Relaxed structures from a DFT study of these cases:
- Cl in place of one Si atom 0.6 Å below the Ni-terminated δ-Ni2Si(100) surface; axes b < a < c
- Cl in place of one Si atom 3.1 Å below the Ni-terminated δ-Ni2Si(100) surface; axes b < a < c
- Cl in place of one Si atom 3.5 Å below the Ni-terminated δ-Ni2Si(100) surface; axes b < a < c

They can include metastable forms, forms that only their symmetry keeps from distorting, and reference structures, such as a clean host or a free molecule. Many lattices were held, and may come from another functional. Learned potentials proposed many of the starting structures, and made any amorphous part.

A slab (1 Cl, 40 Ni and 19 Si atoms), relaxed in rev-vdW-DF2 with the first 24 atoms held:
60
Lattice="7.9554 0 0 -3.4654 6.5672 0 0 0 25.6" pbc="T T F"
Ni 0.833 1.489 5.5
Ni -0.9 4.773 5.5
Ni 3.056 2.662 6.145
Ni 1.323 5.945 6.145
Si 6.811 0.446 6.372
Si 5.078 3.729 6.372
Si 2.833 0.446 6.732
Si 1.101 3.729 6.732
Ni -0.922 2.662 6.958
Ni -2.655 5.945 6.958
Ni 4.811 1.489 7.603
Ni 3.078 4.773 7.603
Ni 1.412 1.794 8.006
Ni -0.321 5.078 8.006
Ni 7.145 0.622 8.652
Ni 5.412 3.905 8.652
Si 3.39 2.838 8.878
Si 1.657 6.122 8.878
Si -0.588 2.838 9.238
Si -2.321 6.122 9.238
Ni 3.167 0.622 9.464
Ni 1.434 3.905 9.464
Ni 5.39 1.794 10.109
Ni 3.657 5.078 10.109
Ni 0.813 1.478 10.528
Ni -0.911 4.766 10.535
Ni 3.05 2.659 11.136
Ni 1.315 5.941 11.139
Si 6.81 0.445 11.405
Si 5.081 3.731 11.377
Si 2.824 0.435 11.751
Si 1.087 3.728 11.751
Ni -0.917 2.664 12.039
Ni -2.65 5.948 12.039
Ni 4.798 1.478 12.57
Ni 3.062 4.768 12.57
Ni 1.4 1.788 13.005
Ni -0.353 5.061 13.053
Ni 5.403 3.9 13.625
Ni 7.15 0.625 13.679
Si 3.379 2.833 13.895
Si 1.688 6.138 13.902
Ni 3.132 0.591 14.421
Si -0.656 2.796 14.378
Ni 1.39 3.893 14.421
Si -2.394 6.089 14.378
Ni 5.281 1.793 15.027
Ni 3.595 4.988 15.028
Ni 0.976 1.564 15.482
Ni -1.017 4.711 15.686
Ni 1.192 5.876 16.067
Ni 3.062 2.664 16.161
Si 2.738 0.417 16.74
Si 1.023 3.666 16.74
Si 5.016 3.696 16.714
Ni -0.948 2.433 16.754
Ni -2.858 6.053 16.754
Ni 4.787 1.369 17.378
Ni 2.965 4.82 17.378
Cl 6.728 0.401 18.135

A slab (1 Cl, 40 Ni and 19 Si atoms), relaxed in rev-vdW-DF2 with the first 24 atoms held:
60
Lattice="7.9554 0 0 -3.4654 6.5672 0 0 0 25.6" pbc="T T F"
Ni 0.833 1.489 5.5
Ni -0.9 4.773 5.5
Ni 3.056 2.662 6.145
Ni 1.323 5.945 6.145
Si 6.811 0.446 6.372
Si 5.078 3.729 6.372
Si 2.833 0.446 6.732
Si 1.101 3.729 6.732
Ni -0.922 2.662 6.958
Ni -2.655 5.945 6.958
Ni 4.811 1.489 7.603
Ni 3.078 4.773 7.603
Ni 1.412 1.794 8.006
Ni -0.321 5.078 8.006
Ni 7.145 0.622 8.652
Ni 5.412 3.905 8.652
Si 3.39 2.838 8.878
Si 1.657 6.122 8.878
Si -0.588 2.838 9.238
Si -2.321 6.122 9.238
Ni 3.167 0.622 9.464
Ni 1.434 3.905 9.464
Ni 5.39 1.794 10.109
Ni 3.657 5.078 10.109
Ni 0.841 1.509 10.53
Ni -0.879 4.768 10.53
Ni 3.081 2.657 11.132
Ni 1.333 5.969 11.132
Si 6.819 0.461 11.37
Si 5.095 3.727 11.371
Si 1.114 3.736 11.71
Si 2.831 0.444 11.805
Ni -2.653 5.947 11.898
Ni -0.902 2.673 12.026
Ni 4.812 1.489 12.604
Ni 3.053 4.759 12.595
Ni 1.421 1.896 13.029
Ni -0.233 5.029 13.028
Ni 7.145 0.628 13.606
Ni 5.417 3.902 13.607
Si 3.417 2.845 13.953
Si 1.679 6.14 13.953
Si -0.621 2.821 14.358
Ni 3.167 0.622 14.488
Ni 1.417 3.896 14.546
Cl -2.479 6.038 14.551
Ni 5.37 1.783 15.091
Ni 3.552 5.024 15.088
Ni 0.918 1.587 15.705
Ni -0.771 4.789 15.703
Ni 3.079 2.669 16.19
Ni 1.342 5.96 16.19
Ni -0.965 2.64 16.793
Si 2.856 0.458 16.86
Si 1.092 3.725 16.857
Si 6.742 0.407 17.037
Si 5.006 3.693 17.039
Ni -2.668 5.938 16.956
Ni 4.797 1.481 17.512
Ni 3.047 4.756 17.52

A slab (1 Cl, 40 Ni and 19 Si atoms), relaxed in rev-vdW-DF2 with the first 24 atoms held:
60
Lattice="7.9554 0 0 -3.4654 6.5672 0 0 0 25.6" pbc="T T F"
Ni 0.833 1.489 5.5
Ni -0.9 4.773 5.5
Ni 3.056 2.662 6.145
Ni 1.323 5.945 6.145
Si 6.811 0.446 6.372
Si 5.078 3.729 6.372
Si 2.833 0.446 6.732
Si 1.101 3.729 6.732
Ni -0.922 2.662 6.958
Ni -2.655 5.945 6.958
Ni 4.811 1.489 7.603
Ni 3.078 4.773 7.603
Ni 1.412 1.794 8.006
Ni -0.321 5.078 8.006
Ni 7.145 0.622 8.652
Ni 5.412 3.905 8.652
Si 3.39 2.838 8.878
Si 1.657 6.122 8.878
Si -0.588 2.838 9.238
Si -2.321 6.122 9.238
Ni 3.167 0.622 9.464
Ni 1.434 3.905 9.464
Ni 5.39 1.794 10.109
Ni 3.657 5.078 10.109
Ni 0.802 1.472 10.527
Ni -0.903 4.771 10.522
Ni 3.021 2.644 11.137
Ni 1.324 5.946 11.121
Si 5.069 3.725 11.37
Si 6.787 0.433 11.478
Si 2.881 0.428 11.804
Si 1.113 3.779 11.805
Ni -0.903 2.67 12.012
Ni -2.638 5.957 12.012
Ni 4.829 1.521 12.546
Ni 3.114 4.771 12.546
Ni 1.357 1.766 12.988
Ni -0.404 5.035 13.023
Ni 5.451 3.927 13.588
Ni 7.127 0.614 13.741
Si 3.372 2.83 13.793
Ni 3.16 0.582 14.387
Si -0.623 2.839 14.366
Ni 1.396 3.924 14.387
Si -2.341 6.094 14.367
Cl 1.872 6.237 14.836
Ni 5.263 1.993 15.036
Ni 3.748 4.864 15.036
Ni 0.984 1.57 15.461
Ni -0.867 4.792 15.729
Ni 3.031 2.651 16.024
Si 5.125 3.756 16.715
Si 2.728 0.489 16.774
Ni -0.924 2.376 16.762
Si 1.075 3.621 16.774
Ni -2.893 6.107 16.763
Ni 4.672 1.626 17.476
Ni 3.112 4.583 17.476
Si 6.409 0.236 17.551
Ni 0.851 5.698 17.62

A slab (1 Cl, 40 Ni and 19 Si atoms), relaxed in rev-vdW-DF2 with the first 24 atoms held:
60
Lattice="7.9554 0 0 -3.4654 6.5672 0 0 0 25.6" pbc="T T F"
Ni 0.833 1.489 5.5
Ni -0.9 4.773 5.5
Ni 3.056 2.662 6.145
Ni 1.323 5.945 6.145
Si 6.811 0.446 6.372
Si 5.078 3.729 6.372
Si 2.833 0.446 6.732
Si 1.101 3.729 6.732
Ni -0.922 2.662 6.958
Ni -2.655 5.945 6.958
Ni 4.811 1.489 7.603
Ni 3.078 4.773 7.603
Ni 1.412 1.794 8.006
Ni -0.321 5.078 8.006
Ni 7.145 0.622 8.652
Ni 5.412 3.905 8.652
Si 3.39 2.838 8.878
Si 1.657 6.122 8.878
Si -0.588 2.838 9.238
Si -2.321 6.122 9.238
Ni 3.167 0.622 9.464
Ni 1.434 3.905 9.464
Ni 5.39 1.794 10.109
Ni 3.657 5.078 10.109
Ni 0.813 1.478 10.531
Ni -0.901 4.772 10.523
Ni 3.031 2.648 11.128
Ni 1.328 5.947 11.122
Si 6.792 0.435 11.449
Si 5.074 3.727 11.375
Si 2.885 0.43 11.8
Si 1.118 3.779 11.8
Ni -0.895 2.67 12.01
Ni -2.633 5.962 12.011
Ni 4.812 1.548 12.56
Ni 3.129 4.739 12.561
Ni 1.416 1.795 13.012
Ni -0.406 5.033 13.02
Ni 5.433 3.915 13.598
Ni 7.219 0.66 13.695
Si 3.384 2.834 13.895
Si -0.616 2.848 14.355
Si -2.329 6.091 14.355
Ni 3.155 0.577 14.481
Ni 1.392 3.918 14.481
Cl 1.913 6.255 14.501
Ni 5.301 1.981 15.092
Ni 3.761 4.897 15.092
Ni 0.979 1.564 15.507
Ni -0.91 4.766 15.666
Ni 3.061 2.663 16.135
Ni 1.185 5.871 16.567
Ni -0.898 2.491 16.791
Si 5.105 3.741 16.812
Ni -2.781 6.059 16.79
Si 2.745 0.504 16.852
Si 1.1 3.621 16.851
Si 6.625 0.345 17.446
Ni 4.742 1.576 17.531
Ni 3.112 4.664 17.531
